Relaxed surfaces of NaSc6OsBr12 (R-3)

Miller indices refer to the conventional cell with roughly a = 14.1 Å, c = 9.9 Å. A slab's termination, or an adsorbate's site, needn't be the most stable one. Unless it was free, the lattice is the bulk crystal's, which may come from another functional.

A (11-20) slab (48 Br, 4 Na, 4 Os and 24 Sc atoms), relaxed in r2SCAN:
80
Lattice="10.4314 0 0 2.116 15.337 0 0 0 29.4217" pbc="T T F"
Br 7.558 4.482 7.541
Br 3.4 12.151 7.541
Br 10.43 2.125 8.507
Br 6.272 9.794 8.507
Br 6.781 1.089 9.027
Br 2.623 8.758 9.027
Sc 9.628 4.543 9.266
Sc 5.471 12.212 9.266
Br 9.154 7.206 9.57
Br 4.996 14.875 9.57
Sc 6.386 3.663 9.785
Sc 2.229 11.331 9.785
Br 5.473 6.272 10.216
Br 11.747 13.941 10.216
Br 1.572 4.869 10.586
Br 7.846 12.538 10.586
Sc 8.967 1.43 10.656
Sc 4.809 9.099 10.656
Na 5.216 0.003 11.191
Na 1.059 7.672 11.191
Os 8.356 3.835 11.293
Os 4.198 11.504 11.293
Br 4.682 2.825 11.706
Sc 7.765 6.275 11.735
Br 10.956 10.493 11.706
Sc 3.607 13.944 11.735
Br 0.785 1.384 12.228
Br 7.059 9.052 12.228
Sc 10.467 4.067 12.701
Sc 6.309 11.736 12.701
Br 7.567 0.428 12.811
Br 3.409 8.096 12.811
Sc 6.948 3.011 13.241
Sc 2.79 10.679 13.241
Br 9.877 6.646 13.364
Br 5.719 14.315 13.364
Br 6.187 5.527 13.988
Br 2.029 13.196 13.988
Br 2.305 4.417 14.435
Br 8.579 12.086 14.435
Br 9.185 3.252 14.987
Br 5.027 10.92 14.987
Br 5.303 2.141 15.434
Br 11.576 9.81 15.434
Br 1.613 1.022 16.058
Br 7.887 8.691 16.058
Sc 4.541 4.658 16.18
Sc 10.815 12.326 16.18
Br 3.922 7.241 16.611
Br 10.196 14.909 16.611
Sc 1.023 3.601 16.72
Sc 7.296 11.27 16.72
Br 10.704 6.285 17.194
Br 6.547 13.953 17.194
Sc 3.724 1.393 17.687
Br 6.807 4.844 17.716
Sc 9.998 9.062 17.687
Br 2.649 12.512 17.716
Os 3.133 3.833 18.129
Os 9.407 11.502 18.129
Na 6.273 7.665 18.231
Na 2.115 15.334 18.231
Br 9.917 2.799 18.836
Sc 2.523 6.239 18.766
Br 5.76 10.468 18.836
Sc 8.797 13.907 18.766
Br 6.016 1.396 19.206
Br 1.859 9.065 19.206
Sc 5.103 4.006 19.637
Sc 11.377 11.674 19.637
Br 2.336 0.462 19.852
Br 8.609 8.131 19.852
Sc 1.861 3.125 20.155
Sc 8.135 10.794 20.155
Br 4.708 6.579 20.395
Br 10.982 14.248 20.395
Br 1.059 5.543 20.915
Br 7.333 13.212 20.915
Br 3.931 3.186 21.881
Br 10.205 10.855 21.881

A (11-20) slab with CO added as an adsorbate (48 Br, 1 C, 4 Na, 1 O, 4 Os and 24 Sc atoms), relaxed in r2SCAN with the first 62 atoms held:
82
Lattice="10.4314 0 0 2.116 15.337 0 0 0 29.4217" pbc="T T F"
Br 7.558 4.482 6.291
Br 3.4 12.151 6.291
Br 10.43 2.125 7.257
Br 6.272 9.794 7.257
Br 6.781 1.089 7.777
Br 2.623 8.758 7.777
Sc 9.628 4.543 8.016
Sc 5.471 12.212 8.016
Br 9.154 7.206 8.32
Br 4.996 14.875 8.32
Sc 6.386 3.663 8.535
Sc 2.229 11.331 8.535
Br 5.473 6.272 8.966
Br 11.747 13.941 8.966
Br 1.572 4.869 9.336
Br 7.846 12.538 9.336
Sc 8.967 1.43 9.406
Sc 4.809 9.099 9.406
Na 5.216 0.003 9.941
Na 1.059 7.672 9.941
Os 8.356 3.835 10.043
Os 4.198 11.504 10.043
Br 4.682 2.825 10.456
Sc 7.765 6.275 10.485
Br 10.956 10.493 10.456
Sc 3.607 13.944 10.485
Br 0.785 1.384 10.978
Br 7.059 9.052 10.978
Sc 10.467 4.067 11.451
Sc 6.309 11.736 11.451
Br 7.567 0.428 11.561
Br 3.409 8.096 11.561
Sc 6.948 3.011 11.991
Sc 2.79 10.679 11.991
Br 9.877 6.646 12.114
Br 5.719 14.315 12.114
Br 6.187 5.527 12.738
Br 2.029 13.196 12.738
Br 2.305 4.417 13.185
Br 8.579 12.086 13.185
Br 9.185 3.252 13.737
Br 5.027 10.92 13.737
Br 5.303 2.141 14.184
Br 11.576 9.81 14.184
Br 1.613 1.022 14.808
Br 7.887 8.691 14.808
Sc 4.541 4.658 14.93
Sc 10.815 12.326 14.93
Br 3.922 7.241 15.361
Br 10.196 14.909 15.361
Sc 1.023 3.601 15.47
Sc 7.296 11.27 15.47
Br 10.704 6.285 15.944
Br 6.547 13.953 15.944
Sc 3.724 1.393 16.437
Sc 9.998 9.062 16.437
Br 6.807 4.844 16.466
Br 2.649 12.512 16.466
Os 3.133 3.833 16.879
Os 9.407 11.502 16.879
Na 6.273 7.665 16.981
Na 2.115 15.334 16.981
Sc 2.521 6.238 17.514
Sc 8.798 13.901 17.515
Br 9.918 2.8 17.586
Br 5.753 10.467 17.589
Br 6.013 1.396 17.956
Br 1.851 9.047 17.958
Sc 5.103 4.004 18.387
Sc 11.403 11.68 18.425
Br 2.331 0.458 18.606
Br 8.606 8.132 18.602
Sc 1.86 3.127 18.905
Sc 8.137 10.796 18.9
Br 4.708 6.577 19.147
Br 10.961 14.274 19.151
Br 1.06 5.542 19.667
Br 7.322 13.211 19.66
C 2.951 11.817 19.924
Br 3.93 3.183 20.631
Br 10.167 10.849 20.658
O 3.803 11.877 20.652

A (11-20) slab with CO added as an adsorbate (48 Br, 1 C, 4 Na, 1 O, 4 Os and 24 Sc atoms), relaxed in r2SCAN with the first 62 atoms held:
82
Lattice="10.4314 0 0 2.116 15.337 0 0 0 29.4217" pbc="T T F"
Br 7.558 4.482 6.291
Br 3.4 12.151 6.291
Br 10.43 2.125 7.257
Br 6.272 9.794 7.257
Br 6.781 1.089 7.777
Br 2.623 8.758 7.777
Sc 9.628 4.543 8.016
Sc 5.471 12.212 8.016
Br 9.154 7.206 8.32
Br 4.996 14.875 8.32
Sc 6.386 3.663 8.535
Sc 2.229 11.331 8.535
Br 5.473 6.272 8.966
Br 11.747 13.941 8.966
Br 1.572 4.869 9.336
Br 7.846 12.538 9.336
Sc 8.967 1.43 9.406
Sc 4.809 9.099 9.406
Na 5.216 0.003 9.941
Na 1.059 7.672 9.941
Os 8.356 3.835 10.043
Os 4.198 11.504 10.043
Br 4.682 2.825 10.456
Sc 7.765 6.275 10.485
Br 10.956 10.493 10.456
Sc 3.607 13.944 10.485
Br 0.785 1.384 10.978
Br 7.059 9.052 10.978
Sc 10.467 4.067 11.451
Sc 6.309 11.736 11.451
Br 7.567 0.428 11.561
Br 3.409 8.096 11.561
Sc 6.948 3.011 11.991
Sc 2.79 10.679 11.991
Br 9.877 6.646 12.114
Br 5.719 14.315 12.114
Br 6.187 5.527 12.738
Br 2.029 13.196 12.738
Br 2.305 4.417 13.185
Br 8.579 12.086 13.185
Br 9.185 3.252 13.737
Br 5.027 10.92 13.737
Br 5.303 2.141 14.184
Br 11.576 9.81 14.184
Br 1.613 1.022 14.808
Br 7.887 8.691 14.808
Sc 4.541 4.658 14.93
Sc 10.815 12.326 14.93
Br 3.922 7.241 15.361
Br 10.196 14.909 15.361
Sc 1.023 3.601 15.47
Sc 7.296 11.27 15.47
Br 10.704 6.285 15.944
Br 6.547 13.953 15.944
Sc 3.724 1.393 16.437
Sc 9.998 9.062 16.437
Br 6.807 4.844 16.466
Br 2.649 12.512 16.466
Os 3.133 3.833 16.879
Os 9.407 11.502 16.879
Na 6.273 7.665 16.981
Na 2.115 15.334 16.981
Sc 2.524 6.232 17.514
Sc 8.796 13.908 17.513
Br 9.905 2.801 17.569
Br 5.761 10.47 17.588
Br 6.018 1.395 17.957
Br 1.859 9.068 17.955
Sc 5.097 4.005 18.383
Sc 11.378 11.671 18.385
Br 2.349 0.442 18.59
Br 8.609 8.132 18.604
Sc 1.839 3.112 18.937
Sc 8.135 10.795 18.905
Br 4.708 6.578 19.147
Br 10.986 14.25 19.149
Br 1.062 5.568 19.668
Br 7.337 13.214 19.668
Br 3.955 3.187 20.641
Br 10.206 10.856 20.633
C 0.579 2.375 20.953
O 10.466 2.075 21.888

A (11-20) slab with CO added as an adsorbate (48 Br, 1 C, 4 Na, 1 O, 4 Os and 24 Sc atoms), relaxed in r2SCAN with the first 62 atoms held:
82
Lattice="10.4314 0 0 2.116 15.337 0 0 0 29.4217" pbc="T T F"
Br 7.558 4.482 6.291
Br 3.4 12.151 6.291
Br 10.43 2.125 7.257
Br 6.272 9.794 7.257
Br 6.781 1.089 7.777
Br 2.623 8.758 7.777
Sc 9.628 4.543 8.016
Sc 5.471 12.212 8.016
Br 9.154 7.206 8.32
Br 4.996 14.875 8.32
Sc 6.386 3.663 8.535
Sc 2.229 11.331 8.535
Br 5.473 6.272 8.966
Br 11.747 13.941 8.966
Br 1.572 4.869 9.336
Br 7.846 12.538 9.336
Sc 8.967 1.43 9.406
Sc 4.809 9.099 9.406
Na 5.216 0.003 9.941
Na 1.059 7.672 9.941
Os 8.356 3.835 10.043
Os 4.198 11.504 10.043
Br 4.682 2.825 10.456
Sc 7.765 6.275 10.485
Br 10.956 10.493 10.456
Sc 3.607 13.944 10.485
Br 0.785 1.384 10.978
Br 7.059 9.052 10.978
Sc 10.467 4.067 11.451
Sc 6.309 11.736 11.451
Br 7.567 0.428 11.561
Br 3.409 8.096 11.561
Sc 6.948 3.011 11.991
Sc 2.79 10.679 11.991
Br 9.877 6.646 12.114
Br 5.719 14.315 12.114
Br 6.187 5.527 12.738
Br 2.029 13.196 12.738
Br 2.305 4.417 13.185
Br 8.579 12.086 13.185
Br 9.185 3.252 13.737
Br 5.027 10.92 13.737
Br 5.303 2.141 14.184
Br 11.576 9.81 14.184
Br 1.613 1.022 14.808
Br 7.887 8.691 14.808
Sc 4.541 4.658 14.93
Sc 10.815 12.326 14.93
Br 3.922 7.241 15.361
Br 10.196 14.909 15.361
Sc 1.023 3.601 15.47
Sc 7.296 11.27 15.47
Br 10.704 6.285 15.944
Br 6.547 13.953 15.944
Sc 3.724 1.393 16.437
Sc 9.998 9.062 16.437
Br 6.807 4.844 16.466
Br 2.649 12.512 16.466
Os 3.133 3.833 16.879
Os 9.407 11.502 16.879
Na 6.273 7.665 16.981
Na 2.115 15.334 16.981
Sc 2.521 6.239 17.514
Sc 8.797 13.903 17.511
Br 9.918 2.8 17.587
Br 5.752 10.462 17.582
Br 6.013 1.398 17.956
Br 1.849 9.051 17.958
Sc 5.103 4.005 18.387
Sc 11.392 11.682 18.415
Br 2.332 0.459 18.606
Br 8.604 8.13 18.601
Sc 1.861 3.127 18.905
Sc 8.132 10.794 18.9
Br 4.707 6.579 19.146
Br 10.962 14.264 19.147
Br 1.059 5.543 19.666
Br 7.318 13.213 19.656
O 3.026 11.783 19.873
C 3.961 11.611 20.486
Br 3.93 3.186 20.632
Br 10.167 10.852 20.645
